Relaxed point defects in AgAlZn6Te2S6 (Pmn21)

Each is one defect in a periodic cell, named by the atoms that it adds and removes. Nearby atoms may have rearranged, and its site needn't be the most stable one. Unless it was free, the lattice is the bulk crystal's, which may come from another functional.

Al in place of one Te atom (Ag4Al5S24Te7Zn24, charge -3), loosely relaxed in r2SCAN:
64
Lattice="-7.9368 0 6.4617 -7.9368 0 -6.4617 0 -13.7896 0" pbc="T T T"
Zn -7.936 -7.989 -6.436
Ag -7.934 -1.012 -6.415
Al -7.941 -1.131 -4.004
S -9.788 -11.359 -3.856
S -6.084 -11.36 -3.853
Te -7.938 -7.928 -3.813
S -9.969 -4.636 -3.83
S -5.905 -4.634 -3.83
Ag -11.832 -12.78 -3.257
Ag -4.032 -12.776 -3.256
Zn -11.902 -5.806 -3.223
Zn -3.973 -5.808 -3.225
Al -7.936 -12.586 -3.076
Zn -10.029 -9.249 -2.972
Zn -5.845 -9.248 -2.972
Zn -7.936 -5.447 -2.972
Zn -9.834 -2.273 -3.04
Zn -6.04 -2.265 -3.043
Ag -7.944 -1.034 -1.443
S -7.935 -12.267 -0.702
S -13.777 -2.405 -0.697
S -2.098 -2.406 -0.694
S -13.898 -9.202 -0.599
S -9.935 -9.158 -0.611
S -5.939 -9.159 -0.611
S -1.976 -9.201 -0.597
Te -11.929 -5.843 -0.598
Te -3.946 -5.844 -0.598
S -7.937 -5.656 -0.597
S -5.772 -2.443 -0.552
Te -11.908 -12.721 -0.508
Te -3.972 -12.722 -0.505
S -10.104 -2.445 -0.547
Zn -7.936 -7.975 -0.005
Zn -14.042 -11.418 0.28
Zn -9.775 -11.355 0.258
Zn -6.097 -11.355 0.263
Zn -1.83 -11.42 0.278
Zn -11.917 -8.262 0.284
Zn -3.957 -8.261 0.284
Zn -9.834 -4.552 0.302
Zn -6.04 -4.55 0.301
Zn -14.006 -4.513 0.308
Zn -1.868 -4.514 0.308
Al -11.934 -1.49 0.273
Al -3.942 -1.492 0.273
S -11.907 -1.432 2.524
S -3.964 -1.435 2.523
Te -7.939 -1.078 2.463
S -9.819 -11.404 2.609
S -6.051 -11.405 2.614
S -11.886 -8.143 2.634
S -3.988 -8.141 2.635
Te -7.936 -7.978 2.632
S -9.905 -4.629 2.645
S -5.971 -4.629 2.645
Al -7.936 -12.405 3.407
Zn -10.026 -2.379 3.417
Zn -5.847 -2.377 3.415
Zn -10.025 -9.262 3.517
Zn -5.847 -9.262 3.516
Zn -7.938 -5.533 3.533
S -7.934 -12.359 5.66
S -7.938 -5.669 5.877

Al in place of one Te atom (Ag4Al5S24Te7Zn24, charge +2, atomic moments summing to 0.4 μB), relaxed in r2SCAN:
64
Lattice="-7.9368 0 6.4617 -7.9368 0 -6.4617 0 -13.7896 0" pbc="T T T"
Al -9.363 -0.146 -4.282
S -9.742 -11.385 -3.978
S -6.006 -11.44 -3.899
Te -7.892 -8.016 -3.895
S -9.89 -4.726 -3.916
S -5.943 -4.664 -3.895
Ag -11.813 -12.698 -3.27
Al -7.851 -12.29 -2.962
Zn -5.798 -9.267 -2.985
Zn -10.026 -9.143 -2.968
Zn -7.893 -5.595 -2.945
Zn -5.366 -2.753 -2.878
Zn -10.485 -2.879 -2.832
S -7.887 -12.382 -0.73
S -1.958 -9.134 -0.664
Te -11.906 -5.813 -0.666
Te -3.996 -5.839 -0.662
S -2.1 -2.456 -0.709
S -10.064 -2.408 -0.663
S -5.843 -2.376 -0.684
S -13.853 -9.195 -0.633
S -9.895 -9.18 -0.641
S -5.924 -9.214 -0.643
S -7.924 -5.65 -0.622
S -13.872 -2.307 -0.564
Te -11.851 -12.703 -0.535
Te -3.934 -12.715 -0.507
Ag -7.959 -1.031 -0.175
Zn -7.887 -7.989 -0.043
Zn -1.781 -11.297 0.076
Al -3.928 -1.455 0.141
Ag -0.171 -0.991 0.137
Zn -13.973 -11.357 0.211
Zn -9.738 -11.345 0.221
Zn -11.887 -8.263 0.242
Zn -3.964 -8.275 0.242
Zn -1.873 -4.631 0.173
Zn -13.986 -4.537 0.21
Al -11.938 -1.42 0.209
Zn -6.061 -11.36 0.256
Zn -9.811 -4.609 0.261
Zn -6.063 -4.56 0.262
S -11.913 -1.359 2.48
S -3.861 -1.392 2.471
S -9.746 -11.393 2.569
S -6.01 -11.413 2.594
S -11.874 -8.165 2.58
S -3.977 -8.164 2.583
Te -7.893 -7.962 2.559
S -9.907 -4.609 2.595
S -5.912 -4.551 2.609
Te -7.912 -1.063 2.605
Ag -11.828 -12.699 3.227
Zn -11.858 -5.878 3.191
Zn -4.006 -5.886 3.192
Al -7.89 -12.344 3.42
Zn -9.979 -9.222 3.449
Zn -10.006 -2.416 3.386
Zn -5.842 -9.247 3.491
Zn -7.903 -5.531 3.459
Zn -5.898 -2.408 3.533
S -7.869 -12.403 5.689
S -7.905 -5.661 5.809
Zn -7.882 -7.983 6.417

Al in place of one Te atom (Ag4Al5S24Te7Zn24, charge -2, atomic moments summing to 0.4 μB), relaxed in r2SCAN:
64
Lattice="-7.9368 0 6.4617 -7.9368 0 -6.4617 0 -13.7896 0" pbc="T T T"
Zn -7.936 -7.983 -6.449
Ag -7.937 -1.04 -6.33
S -9.806 -11.336 -3.882
S -6.065 -11.338 -3.879
S -9.972 -4.647 -3.868
S -5.903 -4.646 -3.868
Te -7.937 -7.927 -3.836
Al -7.938 -1.11 -3.757
Ag -11.84 -12.778 -3.28
Ag -4.025 -12.777 -3.278
Zn -9.896 -2.303 -3.172
Zn -5.976 -2.301 -3.171
Al -7.937 -12.499 -3.128
Zn -10.028 -9.228 -2.977
Zn -5.846 -9.229 -2.977
Zn -7.937 -5.448 -2.985
S -7.935 -12.348 -0.771
S -10.073 -2.435 -0.671
S -5.802 -2.433 -0.671
S -13.896 -9.184 -0.629
S -9.924 -9.171 -0.624
S -5.95 -9.172 -0.625
S -1.978 -9.183 -0.628
Te -11.907 -5.843 -0.637
Te -3.97 -5.843 -0.639
S -7.937 -5.655 -0.625
S -13.773 -2.384 -0.633
S -2.103 -2.385 -0.631
Te -11.908 -12.713 -0.53
Te -3.972 -12.714 -0.53
Ag -7.937 -1.062 -0.268
Zn -7.936 -7.971 -0.036
Zn -9.76 -11.37 0.216
Zn -6.113 -11.37 0.219
Al -11.873 -1.47 0.238
Al -4.002 -1.471 0.239
Zn -14.027 -11.371 0.257
Zn -1.847 -11.372 0.254
Zn -11.908 -8.265 0.262
Zn -3.965 -8.265 0.261
Zn -13.99 -4.545 0.274
Zn -9.816 -4.54 0.26
Zn -6.057 -4.539 0.26
Zn -1.886 -4.547 0.274
S -11.84 -1.43 2.488
S -4.031 -1.431 2.489
S -9.803 -11.41 2.585
S -6.069 -11.411 2.589
S -11.889 -8.146 2.608
S -3.986 -8.145 2.608
Te -7.938 -7.972 2.596
S -9.908 -4.623 2.612
S -5.966 -4.624 2.613
Te -7.939 -1.095 2.627
Zn -11.904 -5.821 3.192
Zn -3.97 -5.821 3.194
Al -7.937 -12.377 3.441
Zn -10.027 -9.256 3.489
Zn -5.847 -9.255 3.489
Zn -7.937 -5.532 3.496
Zn -10.04 -2.432 3.482
Zn -5.833 -2.432 3.48
S -7.936 -12.382 5.711
S -7.938 -5.661 5.844

Al in place of one Ag atom (Ag3Al5S24Te8Zn24, charge +2), loosely relaxed in r2SCAN:
64
Lattice="-7.9368 0 6.4617 -7.9368 0 -6.4617 0 -13.7896 0" pbc="T T T"
S -9.784 -11.424 -3.897
S -6.088 -11.425 -3.891
Te -7.937 -7.969 -3.912
S -9.93 -4.612 -3.889
S -5.943 -4.613 -3.889
Te -7.939 -1.107 -3.894
Al -7.937 -12.416 -3.094
Zn -10.024 -2.439 -3.115
Zn -5.851 -2.438 -3.118
Zn -10.009 -9.243 -3.016
Zn -5.866 -9.243 -3.015
Zn -7.937 -5.539 -3.036
S -7.934 -12.639 -0.729
S -9.886 -9.235 -0.665
S -5.99 -9.236 -0.664
Te -11.875 -5.811 -0.685
Te -3.998 -5.811 -0.685
S -7.937 -5.661 -0.684
S -13.685 -2.398 -0.717
S -2.187 -2.398 -0.716
Te -11.917 -12.674 -0.557
Te -3.962 -12.677 -0.559
S -13.882 -9.177 -0.647
S -1.994 -9.179 -0.648
S -9.852 -2.28 -0.645
S -6.022 -2.28 -0.646
Zn -7.937 -7.987 -0.063
Al -7.936 -1.078 -0.067
Zn -9.799 -11.371 0.248
Zn -1.806 -11.35 0.201
Zn -14.07 -11.346 0.208
Zn -11.871 -8.275 0.222
Zn -4.004 -8.275 0.221
Zn -13.978 -4.573 0.222
Zn -9.781 -4.615 0.248
Zn -6.092 -4.615 0.249
Zn -1.895 -4.573 0.222
Al -11.882 -1.369 0.192
Al -3.991 -1.371 0.193
Zn -6.071 -11.371 0.254
S -11.92 -1.392 2.453
S -3.954 -1.391 2.454
S -9.815 -11.388 2.572
S -6.055 -11.387 2.579
S -11.915 -8.163 2.568
S -3.96 -8.162 2.567
Te -7.937 -7.956 2.556
S -9.921 -4.634 2.572
S -5.953 -4.634 2.572
Te -7.937 -1.085 2.608
Ag -11.914 -12.738 3.171
Ag -3.95 -12.738 3.171
Zn -11.911 -5.86 3.153
Zn -3.961 -5.859 3.153
Al -7.936 -12.273 3.407
Zn -10.144 -2.498 3.408
Zn -5.729 -2.497 3.408
Zn -10.025 -9.198 3.472
Zn -5.848 -9.196 3.473
Zn -7.937 -5.537 3.486
S -7.936 -12.435 5.656
S -7.937 -5.634 5.819
Ag -7.933 -1.117 6.274
Zn -7.937 -7.976 6.397

Al in place of one Ag atom (Ag3Al5S24Te8Zn24, charge +1, atomic moments summing to 0.5 μB), loosely relaxed in r2SCAN:
64
Lattice="-7.9368 0 6.4617 -7.9368 0 -6.4617 0 -13.7896 0" pbc="T T T"
Ag -7.934 -1.058 -6.421
S -9.791 -11.407 -3.925
S -6.08 -11.408 -3.919
Te -7.937 -7.965 -3.903
S -9.925 -4.627 -3.906
S -5.948 -4.627 -3.903
Te -7.94 -1.11 -3.664
Al -7.937 -12.324 -3.047
Zn -10.022 -9.239 -3.011
Zn -5.851 -9.238 -3.012
Zn -7.937 -5.535 -3.013
Zn -10.09 -2.495 -3.011
Zn -5.782 -2.492 -3.014
S -7.934 -12.39 -0.742
S -13.894 -9.189 -0.657
S -9.925 -9.187 -0.664
S -5.949 -9.187 -0.665
S -1.981 -9.187 -0.657
Te -11.916 -5.832 -0.668
Te -3.959 -5.831 -0.668
S -7.937 -5.656 -0.664
S -13.8 -2.374 -0.726
S -2.073 -2.373 -0.724
Te -11.914 -12.712 -0.557
Te -3.967 -12.712 -0.556
S -10.059 -2.407 -0.627
S -5.816 -2.405 -0.629
Al -7.937 -1.068 -0.38
Zn -7.936 -7.986 -0.069
Zn -14.064 -11.364 0.178
Zn -1.81 -11.364 0.172
Zn -9.813 -11.342 0.221
Zn -6.06 -11.338 0.227
Zn -11.914 -8.267 0.238
Zn -3.961 -8.267 0.239
Zn -14.001 -4.543 0.207
Zn -1.871 -4.543 0.204
Al -11.961 -1.433 0.193
Al -3.912 -1.433 0.194
Zn -9.817 -4.626 0.253
Zn -6.058 -4.622 0.253
Te -7.94 -1.08 2.421
S -11.933 -1.408 2.46
S -3.937 -1.409 2.461
S -9.811 -11.406 2.555
S -6.061 -11.406 2.561
S -11.903 -8.151 2.579
S -3.971 -8.151 2.58
Te -7.938 -7.961 2.557
S -9.921 -4.62 2.578
S -5.953 -4.621 2.579
Ag -3.946 -12.75 3.171
Ag -11.918 -12.75 3.172
Zn -11.906 -5.835 3.168
Zn -3.966 -5.835 3.167
Al -7.936 -12.35 3.372
Zn -10.066 -2.433 3.371
Zn -5.807 -2.432 3.369
Zn -10.021 -9.236 3.466
Zn -5.853 -9.235 3.466
Zn -7.937 -5.531 3.476
S -7.935 -12.447 5.644
S -7.936 -5.655 5.812
Zn -7.936 -7.981 6.397

Al in place of one Zn atom (Ag4Al5S24Te8Zn23, charge +1), loosely relaxed in r2SCAN:
64
Lattice="-7.9368 0 6.4617 -7.9368 0 -6.4617 0 -13.7896 0" pbc="T T T"
S -6.1 -11.393 -3.981
S -9.815 -11.402 -3.898
Te -7.947 -7.965 -3.881
S -9.923 -4.609 -3.87
S -5.956 -4.611 -3.867
Te -7.942 -1.098 -3.773
Al -7.97 -12.379 -3.053
Zn -10.031 -9.242 -2.984
Zn -5.844 -9.187 -2.998
Zn -7.94 -5.525 -2.974
Zn -10.08 -2.436 -3.014
Zn -5.798 -2.436 -3.01
S -7.941 -12.384 -0.784
S -5.952 -9.185 -0.663
Te -11.922 -5.839 -0.66
S -13.781 -2.394 -0.672
S -10.056 -2.381 -0.661
S -5.837 -2.384 -0.664
S -2.105 -2.386 -0.664
Te -3.967 -12.711 -0.563
S -13.883 -9.242 -0.633
S -9.906 -9.168 -0.647
S -1.986 -9.191 -0.648
Te -3.975 -5.834 -0.65
S -7.941 -5.643 -0.632
Te -11.923 -12.685 -0.541
Zn -7.917 -7.96 -0.045
Zn -0.049 -7.96 -0.028
Ag -7.938 -1.042 -0.038
Al -14.029 -11.357 0.187
Zn -6.093 -11.36 0.184
Zn -9.741 -11.315 0.219
Zn -1.875 -11.35 0.223
Zn -3.971 -8.268 0.249
Zn -9.827 -4.554 0.243
Zn -1.885 -4.549 0.248
Al -11.927 -1.476 0.208
Al -3.971 -1.45 0.198
Zn -11.867 -8.254 0.255
Zn -14.003 -4.553 0.255
Zn -6.062 -4.543 0.252
S -6.069 -11.41 2.546
S -11.912 -1.394 2.466
S -3.966 -1.395 2.467
S -9.791 -11.404 2.564
S -11.893 -8.146 2.587
S -3.97 -8.148 2.597
Te -7.935 -7.96 2.584
S -9.924 -4.605 2.587
S -5.958 -4.606 2.594
Te -7.943 -1.081 2.702
Ag -3.98 -12.752 3.168
Ag -11.901 -12.743 3.17
Zn -11.904 -5.81 3.187
Zn -3.972 -5.81 3.173
Al -7.922 -12.357 3.402
Zn -5.852 -9.25 3.422
Zn -10.079 -2.43 3.448
Zn -5.797 -2.429 3.437
Zn -10.016 -9.241 3.471
Zn -7.94 -5.523 3.486
S -7.894 -12.355 5.725
S -7.942 -5.657 5.83
Ag -7.938 -1.059 6.426

One Ag vacancy (Ag7Al8S48Te16Zn48, charge -1), loosely relaxed in r2SCAN:
127
Lattice="7.9368 0 12.9234 -7.9368 0 12.9234 7.9368 -13.7896 0" pbc="T T T"
S 6.079 -11.397 2.558
S 3.965 -8.149 2.594
S 1.989 -4.61 2.581
Te 0.001 -1.089 2.696
Zn 3.972 -5.82 3.187
Al 7.938 -12.352 3.426
Zn 2.142 -2.435 3.446
Zn 5.851 -9.239 3.472
S 7.936 -12.386 5.694
S 1.972 -9.195 5.825
S 5.959 -9.179 5.819
Te 3.984 -5.838 5.811
S 0.005 -5.646 5.821
S -2.106 -2.394 5.796
S 2.111 -2.396 5.796
Te 3.966 -12.713 5.935
Zn 7.936 -7.949 6.416
Ag 0.004 -1.046 6.416
Zn 6.095 -11.36 6.671
Zn 9.775 -11.359 6.672
Zn 3.96 -8.281 6.704
Zn 1.895 -4.556 6.694
Zn 6.059 -4.5 6.684
Al 3.996 -1.464 6.651
S -3.969 -1.414 8.925
S 3.98 -1.408 8.925
S 1.861 -11.4 9.026
S 6.077 -11.397 9.032
S 9.799 -11.396 9.033
Te 0.002 -7.948 9.043
Te 7.933 -7.942 9.044
S -1.987 -4.614 9.043
S 1.993 -4.611 9.046
S 5.949 -4.599 9.041
S 3.967 -8.147 9.055
Te 0.005 -1.081 9.164
Ag 3.963 -12.755 9.636
Ag 11.919 -12.751 9.642
Zn 3.981 -5.817 9.643
Al 7.939 -12.347 9.896
Zn 2.081 -9.247 9.928
Zn 5.851 -9.237 9.935
Zn 10.015 -9.234 9.934
Zn 0.004 -5.508 9.94
Zn 7.938 -5.496 9.921
Zn -2.139 -2.438 9.899
Zn 2.152 -2.433 9.899
Zn 5.887 -2.381 9.861
S -0.003 -12.403 12.13
S 7.935 -12.378 12.164
S -5.83 -2.387 12.24
S 5.833 -2.383 12.239
S -1.977 -9.181 12.274
S 1.976 -9.185 12.28
S 5.956 -9.179 12.286
S 9.914 -9.179 12.285
Te -3.963 -5.835 12.275
Te 3.966 -5.834 12.272
S 0.004 -5.636 12.29
S 7.937 -5.636 12.278
S -2.109 -2.393 12.256
S 2.113 -2.391 12.256
Te 3.971 -12.706 12.39
Te 11.899 -12.704 12.392
Zn 0 -7.961 12.877
Zn 7.936 -7.956 12.879
Ag 0.002 -1.038 12.895
Ag 7.94 -1.048 12.869
Zn 1.821 -11.369 13.124
Zn 14.047 -11.361 13.12
Al -3.972 -1.445 13.124
Al 3.975 -1.442 13.126
Zn 6.102 -11.353 13.161
Zn 9.766 -11.353 13.162
Zn 3.963 -8.272 13.173
Zn 11.906 -8.275 13.17
Zn -1.88 -4.546 13.18
Zn 1.888 -4.543 13.181
Zn 6.052 -4.539 13.15
Zn 9.823 -4.545 13.153
S -3.959 -1.41 15.392
S 3.961 -1.413 15.394
S 1.859 -11.396 15.483
S 6.086 -11.397 15.512
S 9.787 -11.403 15.512
S 3.965 -8.143 15.52
Te 7.936 -7.952 15.505
Te -0.003 -7.944 15.503
S -1.993 -4.59 15.525
S 1.988 -4.588 15.524
S 5.946 -4.612 15.503
Te -0.003 -1.081 15.625
Ag 11.908 -12.75 16.114
Ag 3.973 -12.748 16.116
Zn 3.957 -5.812 16.118
Al 7.936 -12.363 16.422
Zn 2.079 -9.235 16.396
Zn 5.848 -9.238 16.404
Zn 10.019 -9.244 16.406
Zn -0.001 -5.501 16.406
Zn 7.938 -5.512 16.399
Zn -2.127 -2.412 16.445
Zn 2.122 -2.409 16.443
Zn 5.8 -2.439 16.368
S 7.937 -12.479 18.658
S 1.976 -9.177 18.743
S 5.962 -9.194 18.747
Te 3.959 -5.834 18.74
S 0.005 -5.634 18.749
S -2.058 -2.349 18.764
S 2.062 -2.348 18.763
Te 3.97 -12.713 18.859
Zn 7.936 -7.974 19.341
Zn 6.146 -11.393 19.58
Zn 9.727 -11.393 19.585
Zn 3.974 -8.28 19.63
Zn 6.054 -4.552 19.614
Zn 1.887 -4.498 19.609
Al 3.945 -1.464 19.574
Te 0.005 -1.057 21.836
S 6.083 -11.405 21.946
S 3.968 -8.149 21.98
S 1.993 -4.601 21.967
Zn 3.961 -5.818 22.571
Al 7.941 -12.412 22.775
Zn 5.857 -9.253 22.843
Zn 2.061 -2.383 22.787
